Relaxed point defects in CaGeO3 (Pnma)

Each is one defect in a periodic cell, named by the atoms that it adds and removes. Nearby atoms may have rearranged, and its site needn't be the most stable one. Unless it was free, the lattice is the bulk crystal's, which may come from another functional.

O in place of one Ge atom (Ca16Ge15O49, charge -3, atomic moments summing to 0.9 μB), loosely relaxed in r2SCAN:
80
Lattice="0 0 10.5217 -5.2854 -7.4484 5.2609 5.2854 -7.4484 5.2609" pbc="T T T"
Ca -0.095 -1.664 2.4
Ge -2.617 -3.732 2.669
O 1.081 -3.429 3.73
O -1.499 -3.468 4.164
O -0.155 -5.586 4.96
Ca -2.662 -5.732 5.296
Ge -0.01 -3.715 5.276
Ca 3.067 -5.677 5.433
O 0.059 -1.851 5.733
O 1.521 -7.2 6.345
O 1.573 -4.025 6.319
O -3.709 -7.325 6.536
O -1.051 -7.271 6.82
O -1.082 -3.941 6.806
O 4.048 -7.204 6.917
O -2.558 -9.392 7.54
O 2.741 -9.337 7.607
Ca 0.207 -5.571 7.761
Ca -0.195 -9.351 7.871
Ge -2.6 -7.478 7.911
Ge -2.624 -3.717 7.89
Ge 2.639 -7.438 7.957
Ca -0.219 -1.809 8.11
O -2.648 -5.6 8.235
O 2.498 -5.563 8.296
O 1.137 -3.469 8.949
O 1.157 -10.816 9.024
O 1.097 -7.751 8.995
O -4.156 -7.749 9.07
O -1.502 -10.905 9.429
O -1.518 -7.783 9.421
O -1.558 -3.504 9.37
O 3.715 -7.683 9.537
O -0.107 -5.598 10.061
O 0.168 -12.836 10.352
Ca -2.916 -9.348 10.432
Ca 2.485 -9.353 10.469
Ge -0.011 -7.432 10.497
Ge 5.284 -7.445 10.549
Ca -2.494 -5.547 10.525
Ca 2.909 -5.535 10.535
Ge 0.004 -3.784 10.51
Ge 0.027 -11.085 10.552
O -0.037 -2.032 10.743
O 0.098 -9.269 10.951
O -3.744 -7.139 11.587
O 1.505 -7.079 11.56
O 1.597 -11.342 11.676
O 1.504 -4.094 11.67
O -1.105 -7.112 12.006
O -1.178 -4.064 12.003
O -1.088 -11.444 12.108
O 4.162 -7.123 12.098
O -2.46 -9.332 12.672
O 2.672 -9.267 12.761
Ca 0.279 -13.169 12.903
Ge 2.523 -7.415 13.04
Ge -2.593 -7.467 13.078
Ge -2.632 -11.16 13.15
Ca 0.134 -5.532 13.208
Ge 2.638 -3.76 13.17
Ca -0.195 -9.37 13.265
O -2.67 -5.571 13.527
O 2.572 -5.591 13.611
O -3.966 -7.759 14.149
O 1.03 -7.659 14.173
O 1.15 -10.919 14.299
O 3.44 -7.824 14.64
O -1.556 -10.861 14.726
O -1.481 -7.742 14.671
O 4.635 -7.174 14.823
O -0.05 -13.031 15.342
Ca -3.058 -9.154 15.734
Ge -0.002 -11.196 15.784
Ge 0.01 -7.456 15.776
Ca 2.536 -9.428 15.9
O 0.145 -9.334 16.126
O 1.506 -11.441 16.931
O -1.098 -11.509 17.33
Ca 0.246 -13.078 18.554

O in place of one Ge atom (Ca16Ge15O49, charge -5, atomic moments summing to 0.9 μB), loosely relaxed in r2SCAN:
80
Lattice="0 0 10.5217 -5.2854 -7.4484 5.2609 5.2854 -7.4484 5.2609" pbc="T T T"
Ca -0.197 -1.675 2.468
O 1.045 -3.386 3.697
O -1.517 -3.402 4.095
O -0.251 -5.593 4.942
Ca -2.753 -5.232 5.154
Ge -0.037 -3.697 5.246
Ge -0.073 -7.464 5.294
Ca 3.086 -5.756 5.319
O -2.477 -7.189 5.796
O -0.021 -1.888 5.78
O 1.56 -7.172 6.282
O 1.516 -4.057 6.287
O -1.224 -3.964 6.718
O -4.128 -7.493 6.876
O 3.984 -7.211 6.9
O -0.657 -7.39 7.112
O -2.496 -9.385 7.454
O 2.641 -9.355 7.503
Ge -2.467 -7.443 7.649
Ca 0.192 -5.453 7.736
Ca -0.144 -9.454 7.901
Ge 2.562 -7.422 7.923
Ge 2.611 -3.703 7.873
O -2.698 -5.612 8.144
Ca -0.303 -1.718 8.147
O 2.44 -5.55 8.327
O 1.061 -3.435 8.903
O 1.192 -10.889 9.079
O 1.121 -7.822 9.054
O -4.248 -7.79 9.18
O -1.56 -10.874 9.398
O -1.613 -7.728 9.397
O -1.607 -3.523 9.365
O 3.65 -7.713 9.489
O -0.103 -5.6 10.024
O 0.061 -12.88 10.307
Ca -2.966 -9.289 10.397
Ge -0.083 -11.122 10.541
Ca 2.434 -9.308 10.514
Ge 5.221 -7.467 10.548
Ge -0.073 -7.44 10.456
Ca -2.573 -5.626 10.455
Ge -0.052 -3.789 10.504
Ca 2.848 -5.58 10.567
O -0.128 -2.034 10.74
O 0.004 -9.287 10.885
O -3.803 -7.146 11.623
O 1.443 -7.143 11.63
O 1.471 -4.056 11.612
O 1.421 -11.255 11.745
O -1.179 -7.106 11.924
O 4.088 -7.12 11.995
O -1.192 -4.122 11.979
O -1.165 -11.479 12.09
O -2.503 -9.352 12.635
O 2.624 -9.286 12.813
Ca 0.178 -13.158 13.008
Ge -2.628 -7.494 13.099
Ge 2.598 -3.729 13.122
Ge 2.6 -11.169 13.16
Ca -0.131 -9.382 13.196
Ge 2.56 -7.408 13.151
Ca 0.087 -5.62 13.196
O -2.669 -5.583 13.481
O 2.457 -5.527 13.544
O -4.056 -7.73 14.126
O 1.093 -10.977 14.294
O 1.086 -7.683 14.265
O -1.322 -7.892 14.422
O 3.727 -7.559 14.498
O -1.608 -10.866 14.717
O -0.118 -13.027 15.348
Ca -3.145 -9.161 15.659
Ge -0.036 -11.192 15.79
Ca 2.65 -9.119 15.751
O 0.142 -9.352 16.137
O 1.451 -11.515 16.928
O -1.125 -11.547 17.33
Ge 2.628 -11.185 18.35
Ca 0.157 -13.249 18.607

O in place of one Ge atom (Ca16Ge15O49, charge +3, atomic moments summing to 2.5 μB), loosely relaxed in r2SCAN:
80
Lattice="0 0 10.5217 -5.2854 -7.4484 5.2609 5.2854 -7.4484 5.2609" pbc="T T T"
Ca -0.156 -1.903 2.778
O 1.167 -3.511 3.775
O -1.47 -3.501 4.089
O -0.027 -5.586 4.945
Ca -2.433 -5.522 5.229
Ca 2.78 -5.596 5.319
Ge 0.013 -3.728 5.261
O 0.061 -1.858 5.549
O -3.499 -7.191 6.386
O 1.444 -7.241 6.405
O 1.5 -3.96 6.416
O -1.202 -7.221 6.705
O -1.147 -3.947 6.738
O 3.968 -6.883 6.95
O 2.816 -9.287 7.489
O -2.602 -9.349 7.588
Ca 0.138 -5.595 7.751
Ca -0.176 -1.894 7.847
Ge 2.638 -11.137 7.871
Ca -0.212 -9.379 7.862
Ge -2.62 -3.726 7.906
Ge 2.634 -3.725 7.909
Ge -2.623 -7.465 7.99
Ge 2.552 -7.504 7.969
O 2.522 -5.589 8.239
O -2.622 -5.574 8.281
O 1.189 -10.832 9.038
O 1.069 -7.793 8.987
O -4.206 -7.655 8.956
O 1.112 -3.438 9.049
O -1.472 -10.981 9.367
O -1.524 -7.804 9.409
O -1.484 -3.401 9.396
O 3.712 -7.703 9.477
O -0.109 -5.65 10.043
O -0.183 -12.84 10.102
Ca -2.85 -9.367 10.498
Ca 2.497 -9.367 10.489
Ge -0.025 -7.47 10.474
Ge 5.27 -7.436 10.507
Ca 2.849 -5.53 10.526
Ge -0.02 -3.891 10.455
Ge 0.038 -11.075 10.567
Ca -2.515 -5.551 10.557
O 0.077 -9.282 10.944
O 0.07 -1.695 10.967
O 1.477 -7.117 11.539
O -3.766 -7.193 11.573
O 1.449 -3.943 11.623
O 1.521 -11.449 11.667
O -1.105 -7.136 11.976
O -1.133 -3.972 11.964
O -1.145 -11.346 12.061
O 4.17 -7.223 12.122
O -2.636 -9.287 12.829
O 2.72 -9.281 12.816
Ge 2.519 -7.428 12.963
Ca 0.275 -12.98 13.108
Ge -2.561 -7.377 13.054
Ge 2.624 -3.749 13.123
Ca -0.194 -9.332 13.249
Ca 0.128 -5.536 13.165
O -2.723 -5.559 13.461
O 2.569 -5.631 13.5
O -3.964 -7.862 14.135
O 1.142 -10.937 14.285
O 1.263 -7.738 14.295
O -1.413 -7.65 14.569
O -1.547 -10.919 14.664
O 3.978 -7.93 14.912
O -0.08 -13.034 15.428
Ca 2.342 -9.401 15.745
Ge 0.016 -7.45 15.742
Ge -0.04 -11.187 15.77
Ca -2.779 -9.22 15.751
O 4.934 -7.897 15.842
O -0.004 -9.317 16.073
O 1.473 -11.382 16.921
O -1.163 -11.464 17.275
Ca 0.186 -13.033 18.355

Ca in place of one O atom (Ca17Ge16O47, charge +2), loosely relaxed in r2SCAN:
80
Lattice="0 0 10.5217 -5.2854 -7.4484 5.2609 5.2854 -7.4484 5.2609" pbc="T T T"
Ca -0.275 -1.87 2.709
O 1.097 -3.453 3.685
O -1.563 -3.489 4.185
O 0.062 -5.631 4.898
Ca 2.927 -5.645 5.184
Ge 0.026 -3.683 5.196
Ca -2.433 -5.516 5.28
O 0.072 -1.846 5.568
O 1.697 -3.885 6.223
O 1.606 -7.348 6.253
O -3.763 -7.058 6.427
O -0.961 -4.036 6.713
O 4.177 -7.296 6.756
O -1.173 -7.031 6.852
Ca 0.745 -5.609 7.14
O -2.502 -9.36 7.536
O 2.595 -9.311 7.615
Ge -2.737 -7.626 7.834
Ge 2.597 -11.157 7.943
Ge 2.667 -7.497 7.888
Ca -0.238 -1.972 7.918
Ca -0.13 -9.3 7.959
O 2.78 -5.614 8.083
Ca -1.095 -5.364 8.585
O 1.017 -7.448 8.917
O 1.042 -3.714 8.921
O 1.079 -10.946 8.999
O -4.22 -7.652 8.955
O -1.564 -10.963 9.379
O 3.726 -7.717 9.41
O -1.715 -7.384 9.414
O -1.494 -3.48 9.61
O -0.08 -13.07 10.165
Ge -0.062 -11.186 10.466
Ca -2.794 -9.271 10.512
Ca 2.437 -9.329 10.525
Ge -0.012 -7.418 10.54
Ge 5.251 -7.447 10.538
O -0.104 -5.572 10.509
Ca 2.752 -5.622 10.486
Ge -0.003 -0.032 10.513
Ge 0.013 -3.661 10.648
O -0.082 -9.25 10.663
O 0.209 -1.841 10.946
Ca -2.548 -5.564 10.952
O 1.428 -11.322 11.528
O 1.51 -7.304 11.622
O 1.55 -3.98 11.632
O -3.835 -7.228 11.685
O -1.082 -11.336 12.037
O 4.111 -7.238 12.022
O -1.186 -7.265 12.057
O -1.134 -3.905 12.164
O 2.681 -9.381 12.827
O -2.637 -9.312 12.855
Ca 0.014 -13.074 13.119
Ge -2.625 -11.145 13.138
Ca -0.248 -9.268 13.053
Ca 0.175 -5.623 13.091
Ge 2.625 -3.783 13.147
Ge 2.285 -11.169 13.174
Ge -2.706 -7.476 13.198
Ge 2.626 -7.507 13.153
O -2.747 -5.596 13.455
O 2.54 -5.644 13.48
O 1.076 -7.78 14.222
O -4.184 -7.759 14.299
O 0.928 -10.735 14.352
O -1.614 -10.978 14.689
O 3.758 -7.773 14.658
O -1.578 -7.66 14.694
O -0.047 -13.038 15.441
Ca -2.783 -9.341 15.735
Ge -0.031 -7.505 15.7
Ge -0.097 -11.167 15.82
Ca 2.386 -9.345 15.761
O -0.134 -9.28 16.208
O 1.444 -11.351 16.94
O -1.171 -11.497 17.296
Ca 0.126 -13.073 18.376

Ca in place of one O atom (Ca17Ge16O47, charge +4), loosely relaxed in r2SCAN:
80
Lattice="0 0 10.5217 -5.2854 -7.4484 5.2609 5.2854 -7.4484 5.2609" pbc="T T T"
Ca -0.237 -1.901 2.67
O 1.151 -3.434 3.74
O -1.513 -3.491 4.175
O -0.056 -5.586 4.973
Ca -2.505 -5.585 5.221
Ge 0.014 -3.717 5.24
Ca 2.868 -5.587 5.303
O 0.036 -1.877 5.607
O 1.529 -7.218 6.373
O 1.528 -3.955 6.375
O -3.77 -7.137 6.467
O 4.138 -7.273 6.727
O -1.215 -7.086 6.892
O -1.215 -4.085 6.89
O -2.488 -9.522 7.322
O 2.67 -9.305 7.64
Ca 0.546 -5.587 7.658
Ge -2.739 -7.885 7.783
Ca -0.09 -9.372 7.916
Ge 2.679 -7.465 7.888
Ca -0.089 -1.803 7.914
Ge 2.638 -11.148 7.95
O 2.741 -5.587 8.163
Ca -1.898 -5.587 8.529
O -4.134 -7.686 8.959
O 1.114 -7.618 8.993
O 1.116 -3.556 8.996
O 1.171 -10.939 9.095
O -1.48 -10.9 9.339
O -1.641 -7.686 9.373
O 3.823 -7.651 9.371
O -1.641 -3.489 9.371
O -0.294 -5.586 10.047
O -0.042 -13.034 10.24
Ca 2.438 -9.219 10.337
Ge -0.017 -11.155 10.519
Ge -5.281 -7.443 10.545
Ge -0.009 -7.43 10.524
Ca 2.879 -5.587 10.52
Ge -0.009 -3.743 10.524
Ca -2.793 -9.357 10.571
O 0.079 -9.285 10.859
O 0.079 -1.887 10.857
Ca -2.577 -5.585 11.075
O 1.464 -7.068 11.621
O 1.462 -4.106 11.624
O 1.514 -11.487 11.733
O -3.817 -7.311 11.726
O -1.149 -11.348 11.986
O -1.153 -7.219 12.039
O 4.143 -7.064 11.978
O -1.154 -3.953 12.037
O 2.798 -9.1 12.583
O -2.616 -9.316 12.902
Ge 2.547 -10.737 13.046
Ca -0.009 -13.034 13.098
Ge -2.607 -11.156 13.15
Ge 2.641 -7.351 13.127
Ge 2.641 -3.822 13.127
Ca -0.238 -9.271 13.193
Ge -2.647 -7.472 13.21
Ca 0.166 -5.585 13.156
O -2.714 -5.586 13.435
O 2.559 -5.587 13.58
O 1.153 -10.93 14.224
O 1.15 -7.739 14.26
O -4.117 -7.681 14.351
O -1.461 -10.97 14.631
O 3.805 -7.721 14.602
O -1.514 -7.68 14.699
O 0.187 -13.034 15.407
Ca -2.848 -9.401 15.597
Ge 0.004 -11.177 15.807
Ca 2.491 -9.265 15.831
Ge 0.014 -7.455 15.762
Ge 5.269 -7.465 15.779
O 0.034 -9.296 16.131
O 1.466 -11.31 16.992
O -1.144 -11.557 17.237
Ca 0.138 -13.034 18.454

Ca in place of one O atom (Ca17Ge16O47, charge +3, atomic moments summing to 0.8 μB), loosely relaxed in r2SCAN:
80
Lattice="0 0 10.5217 -5.2854 -7.4484 5.2609 5.2854 -7.4484 5.2609" pbc="T T T"
Ca -0.247 -1.918 2.694
O 1.131 -3.455 3.742
O -1.53 -3.499 4.175
O 0.002 -5.602 4.973
Ca -2.474 -5.549 5.225
Ca 2.888 -5.609 5.273
Ge 0.011 -3.714 5.258
O 0.064 -1.868 5.604
O 1.572 -7.252 6.35
O 1.607 -3.937 6.34
O -3.753 -7.076 6.456
O 4.174 -7.261 6.752
O -1.087 -4.051 6.803
O -1.181 -7.096 6.863
O -2.523 -9.476 7.38
Ca 0.661 -5.592 7.523
O 2.675 -9.313 7.607
Ge -2.762 -7.811 7.801
Ge 2.626 -11.15 7.936
Ca -0.131 -9.34 7.942
Ge 2.699 -7.487 7.896
Ca -0.172 -1.88 7.921
O 2.779 -5.597 8.166
Ca -1.559 -5.535 8.485
O -4.196 -7.681 8.947
O 1.131 -10.929 9.038
O 1.107 -7.616 8.978
O 1.123 -3.556 8.982
O -1.519 -10.912 9.35
O 3.783 -7.698 9.406
O -1.694 -7.595 9.367
O -1.561 -3.5 9.47
O -0.156 -5.591 10.135
O -0.059 -13.049 10.2
Ca 2.418 -9.272 10.412
Ge -0.041 -11.162 10.485
Ge 5.278 -7.452 10.542
Ge 0.011 -7.419 10.529
Ca 2.854 -5.606 10.526
Ge -0.012 -0.024 10.518
Ca -2.795 -9.333 10.558
Ge 0.003 -3.715 10.552
O -0.014 -9.26 10.784
O 0.139 -1.866 10.91
Ca -2.553 -5.572 11.004
O 1.466 -11.378 11.595
O 1.488 -7.155 11.638
O 1.479 -4.091 11.64
O -3.815 -7.27 11.7
O -1.109 -11.344 12.012
O -1.157 -7.199 12.029
O 4.134 -7.144 12.006
O -1.141 -3.966 12.075
O 2.731 -9.216 12.694
O -2.598 -9.3 12.874
Ca 0.041 -13.034 13.101
Ge 2.415 -10.903 13.1
Ca -0.239 -9.234 13.135
Ge 2.638 -7.413 13.149
Ge 2.624 -3.816 13.133
Ge -2.59 -11.141 13.153
Ge -2.669 -7.465 13.198
Ca 0.174 -5.599 13.161
O -2.73 -5.589 13.434
O 2.563 -5.613 13.554
O 1.039 -10.772 14.314
O -4.145 -7.715 14.326
O 1.123 -7.74 14.269
O 3.784 -7.752 14.636
O -1.516 -10.959 14.663
O -1.53 -7.659 14.687
O 0.096 -13.032 15.417
Ca -2.832 -9.372 15.623
Ge -0.037 -11.161 15.818
Ca 2.436 -9.296 15.801
Ge -0.006 -7.467 15.767
O -0.033 -9.28 16.187
O 1.461 -11.33 16.964
O -1.161 -11.539 17.262
Ca 0.14 -13.051 18.415

Ca in place of one Ge atom (Ca17Ge15O48, charge -2), relaxed in r2SCAN:
80
Lattice="0 0 10.5217 -5.2854 -7.4484 5.2609 5.2854 -7.4484 5.2609" pbc="T T T"
Ca -0.218 -1.829 2.658
O 1.105 -3.441 3.738
O -1.499 -3.453 4.131
O -0.089 -5.577 4.915
Ca -2.465 -5.594 5.285
Ca 2.891 -5.612 5.313
Ge 0.003 -3.72 5.259
Ge 0 -0.002 5.26
O 0.06 -1.869 5.655
O 1.526 -7.191 6.354
O 1.527 -4.008 6.355
O -3.597 -7.143 6.499
O -1.024 -7.223 6.829
O -1.133 -3.981 6.753
O 4.063 -7.124 6.971
O -2.576 -9.334 7.502
O 2.714 -9.321 7.527
Ca 0.186 -5.549 7.819
Ca -0.193 -9.328 7.887
Ge -2.583 -7.446 7.92
Ge 2.613 -7.426 7.946
Ge -2.643 -3.726 7.89
Ge 2.642 -3.726 7.89
Ca -0.263 -1.845 7.959
O -2.623 -5.568 8.312
O 2.467 -5.559 8.331
O 1.167 -10.813 9.02
O 1.104 -7.751 9.014
O -4.165 -7.731 9.017
O 1.126 -3.43 8.979
O -1.535 -10.798 9.386
O -1.514 -7.753 9.426
O -1.515 -3.443 9.378
O 3.724 -7.725 9.49
O -0.074 -12.833 10.094
O -0.082 -5.606 10.111
Ge -0.018 -11.115 10.509
Ca -2.891 -9.311 10.465
Ca 2.451 -9.346 10.469
Ge 0 -7.45 10.521
Ge 0.018 -3.786 10.532
Ca 0 -0.003 10.521
Ca -2.45 -5.553 10.572
Ca 2.89 -5.591 10.578
O 0.081 -9.296 10.93
O 0.076 -2.069 10.949
O -3.723 -7.175 11.55
O 1.513 -7.149 11.616
O 1.515 -11.456 11.664
O 1.535 -4.105 11.656
O -1.104 -7.151 12.027
O 4.165 -7.17 12.024
O -1.167 -4.088 12.022
O -1.127 -11.471 12.062
O -2.467 -9.342 12.71
O 2.623 -9.333 12.73
Ca 0.264 -13.057 13.081
Ge -2.613 -7.475 13.095
Ge 2.583 -7.455 13.121
Ca -0.187 -9.352 13.223
Ca 0.194 -5.574 13.153
Ge -2.643 -3.726 13.151
Ge 2.642 -3.727 13.151
O -2.715 -5.58 13.513
O 2.576 -5.568 13.54
O -4.064 -7.776 14.07
O 1.023 -7.678 14.212
O 1.132 -10.92 14.289
O 3.596 -7.76 14.543
O -1.528 -10.895 14.686
O -1.526 -7.709 14.686
O -0.06 -13.033 15.386
Ca -2.889 -9.289 15.728
Ge -0.003 -11.181 15.783
Ca 2.461 -9.308 15.756
Ge 0 -7.45 15.782
O 0.086 -9.324 16.126
O 1.498 -11.448 16.91
O -1.106 -11.461 17.303
Ca 0.216 -13.073 18.386

Ca in place of one Ge atom (Ca17Ge15O48, charge -1, atomic moments summing to 0.9 μB), relaxed in r2SCAN:
80
Lattice="0 0 10.5217 -5.2854 -7.4484 5.2609 5.2854 -7.4484 5.2609" pbc="T T T"
Ca -0.205 -1.844 2.677
O 1.115 -3.449 3.746
O -1.496 -3.458 4.126
O -0.074 -5.577 4.924
Ca -2.446 -5.581 5.295
Ca 2.865 -5.596 5.3
Ge 0.004 -3.719 5.258
Ge 0 -0.002 5.26
O 0.057 -1.867 5.641
O 1.525 -7.199 6.359
O 1.524 -3.997 6.366
O -3.596 -7.14 6.497
O -1.031 -7.224 6.822
O -1.134 -3.974 6.751
O 4.051 -7.102 6.968
O -2.584 -9.331 7.513
O 2.724 -9.318 7.519
Ca 0.179 -5.55 7.814
Ca -0.198 -9.332 7.885
Ge -2.582 -7.446 7.925
Ge 2.593 -7.45 7.946
Ge -2.643 -3.726 7.89
Ge 2.643 -3.726 7.89
Ca -0.268 -1.862 7.942
O -2.62 -5.565 8.304
O 2.497 -5.569 8.307
O 1.171 -10.812 9.018
O -4.163 -7.717 9.017
O 1.099 -7.749 9.013
O 1.13 -3.453 8.986
O -1.53 -10.803 9.385
O -1.514 -7.751 9.427
O -1.508 -3.443 9.378
O 3.728 -7.721 9.475
O -0.087 -12.83 10.084
O -0.081 -5.608 10.11
Ge -0.011 -11.107 10.509
Ca -2.888 -9.311 10.464
Ca 2.458 -9.344 10.473
Ge 0 -7.451 10.521
Ge 0.01 -3.795 10.532
Ca 0 -0.002 10.521
Ca -2.459 -5.557 10.569
Ca 2.888 -5.589 10.578
O 0.081 -9.293 10.931
O 0.089 -2.072 10.958
O -3.728 -7.181 11.566
O 1.513 -7.151 11.614
O 1.508 -11.459 11.663
O 1.53 -4.098 11.658
O -1.1 -7.152 12.028
O 4.163 -7.184 12.024
O -1.171 -4.09 12.023
O -1.13 -11.449 12.055
O -2.497 -9.333 12.734
O 2.62 -9.336 12.738
Ca 0.268 -13.04 13.099
Ge -2.594 -7.451 13.095
Ge 2.582 -7.455 13.116
Ca -0.18 -9.351 13.227
Ca 0.198 -5.57 13.157
Ge -2.643 -3.726 13.151
Ge 2.643 -3.726 13.152
O -2.724 -5.583 13.522
O 2.584 -5.57 13.528
O -4.052 -7.799 14.073
O 1.031 -7.678 14.219
O 1.134 -10.927 14.29
O 3.596 -7.761 14.544
O -1.525 -10.904 14.675
O -1.525 -7.702 14.683
O -0.058 -13.034 15.4
Ca -2.864 -9.306 15.741
Ca 2.445 -9.32 15.746
Ge -0.004 -11.182 15.783
Ge 0 -7.45 15.782
O 0.073 -9.324 16.118
O 1.496 -11.443 16.915
O -1.115 -11.453 17.295
Ca 0.204 -13.058 18.364

Ge in place of one O atom (Ca16Ge17O47, charge +2), loosely relaxed in r2SCAN:
80
Lattice="0 0 10.5217 -5.2854 -7.4484 5.2609 5.2854 -7.4484 5.2609" pbc="T T T"
Ge 2.61 -3.691 2.643
Ca -0.224 -1.878 2.628
O 1.13 -3.424 3.726
O -1.511 -3.466 4.128
O -0.062 -5.548 4.826
Ca -2.493 -5.574 5.234
Ca 2.799 -5.551 5.241
Ge -0.001 -3.718 5.228
Ge -0.028 -7.333 5.288
O 0.011 -1.875 5.604
O 1.51 -3.983 6.331
O -3.827 -7.198 6.361
O 1.491 -7.061 6.415
O 4.045 -7.261 6.646
O -1.208 -6.986 6.737
O -1.126 -4.008 6.746
O -2.463 -9.292 7.471
O 2.646 -9.329 7.56
Ge -2.571 -3.776 7.848
Ge 2.564 -3.69 7.841
Ge -2.616 -7.458 7.887
Ge 2.624 -7.417 7.882
Ca 0.206 -5.564 7.884
Ca -0.222 -1.824 7.885
Ca -0.147 -9.313 8.148
O 2.642 -5.539 8.251
O -2.764 -5.654 8.355
O 1.007 -3.458 8.918
O 1.159 -11.044 8.971
O -4.112 -7.858 8.976
O 1.181 -7.672 9.028
O 3.814 -7.705 9.316
O -1.521 -10.911 9.43
O -1.452 -7.721 9.419
O -1.547 -3.503 9.445
O -0.105 -13.032 10.175
O 0.053 -5.601 10.214
Ge 0.005 -11.195 10.525
Ca -2.854 -9.311 10.455
Ca 2.545 -9.303 10.481
Ge -5.234 -7.484 10.451
Ge 0.078 -7.48 10.517
Ca 2.825 -5.616 10.549
Ge 0.014 -3.714 10.497
Ca -2.179 -5.764 10.707
O 0.168 -9.346 10.802
O -0.045 -1.833 10.819
O -3.744 -7.196 11.608
O 1.545 -7.223 11.649
O 1.557 -3.897 11.591
O 1.477 -11.496 11.689
O 4.166 -7.167 11.94
O -1.042 -7.277 12.048
O -1.094 -11.373 12.106
O -1.029 -3.969 12.058
O -2.611 -9.297 12.732
O 2.633 -9.34 12.831
Ca 0.092 -13.224 12.909
Ca -0.166 -9.258 13.076
Ge -2.623 -7.482 13.147
Ge 2.638 -7.44 13.133
Ca 0.228 -5.592 13.085
Ge -2.575 -3.747 13.13
O -2.605 -5.628 13.44
O 2.549 -5.577 13.47
O -4.17 -7.669 14.235
O 1.142 -7.76 14.334
O 3.799 -7.677 14.558
O -1.838 -10.742 14.715
O -1.508 -7.77 14.664
Ge 1.147 -11.628 15.02
O 0.021 -13.104 15.232
Ca -3.074 -9.154 15.74
Ge 5.252 -7.424 15.718
Ca 2.593 -9.126 15.835
Ge -0.561 -10.639 15.918
O 0.064 -9.07 16.422
O 1.695 -11.541 16.81
O -1.15 -11.464 17.372
Ca 0.244 -13.061 18.33

Ge in place of one O atom (Ca16Ge17O47, charge +4), loosely relaxed in r2SCAN:
80
Lattice="0 0 10.5217 -5.2854 -7.4484 5.2609 5.2854 -7.4484 5.2609" pbc="T T T"
Ca -0.233 -1.921 2.613
O 1.143 -3.446 3.688
O -1.502 -3.547 4.179
O -0.057 -5.588 4.998
Ca -2.546 -5.588 5.238
Ge 0.079 -3.723 5.162
Ca 2.928 -5.587 5.274
O -0.031 -1.945 5.666
O 1.567 -7.224 6.325
O 1.565 -3.953 6.328
O -3.78 -7.183 6.477
O 4.165 -7.271 6.752
O -1.269 -6.929 7.094
O -1.268 -4.242 7.089
O -2.539 -9.452 7.378
O 2.706 -9.322 7.629
Ca 0.647 -5.59 7.583
Ge 2.633 -11.169 7.921
Ge -2.797 -7.79 7.911
Ge 2.703 -7.479 7.898
Ca -0.134 -9.379 7.954
Ca -0.133 -1.799 7.952
O 2.785 -5.588 8.166
Ge -1.794 -5.583 8.382
O -4.206 -7.832 9.044
O 1.113 -7.626 8.953
O 1.113 -3.553 8.956
O 1.176 -10.944 9.085
O -1.492 -10.945 9.352
O -1.616 -7.827 9.418
O 3.79 -7.687 9.4
O -1.616 -3.354 9.415
O -0.431 -5.589 9.782
O -0.002 -13.036 10.25
Ca 2.447 -9.274 10.374
Ge -0.001 -11.157 10.527
Ge -0.046 -7.472 10.466
Ge 5.259 -7.472 10.547
Ca 2.891 -5.587 10.509
Ge -0.045 -3.705 10.466
Ge -0.002 -0.017 10.526
Ca -2.817 -9.384 10.583
O 0.089 -9.299 10.839
O 0.084 -1.876 10.836
Ca -2.679 -5.588 10.887
O 1.422 -7.059 11.565
O 1.422 -4.114 11.569
O 1.504 -11.444 11.74
O -3.848 -7.327 11.716
O -1.122 -11.351 12.01
O -1.169 -7.172 11.989
O 4.121 -7.1 11.984
O -1.17 -4.006 11.985
O 2.749 -9.17 12.635
O -2.585 -9.301 12.892
Ca 0.093 -13.035 13.105
Ca -0.237 -9.254 13.135
Ge 2.635 -7.377 13.098
Ca 0.149 -5.587 13.118
Ge 2.634 -3.798 13.099
Ge -2.585 -11.145 13.158
Ge 2.487 -10.829 13.17
Ge -2.653 -7.454 13.182
O -2.748 -5.588 13.406
O 2.535 -5.588 13.531
O 1.141 -7.73 14.204
O 1.079 -10.787 14.304
O -4.111 -7.679 14.344
O 3.792 -7.678 14.613
O -1.495 -10.935 14.659
O -1.504 -7.629 14.705
O 0.121 -13.035 15.423
Ca -2.84 -9.348 15.636
Ge 0.081 -7.454 15.681
Ge -0.027 -11.15 15.807
Ca 2.47 -9.243 15.843
O -0.032 -9.231 16.19
O 1.436 -11.297 16.979
O -1.166 -11.521 17.244
Ca 0.12 -13.035 18.449
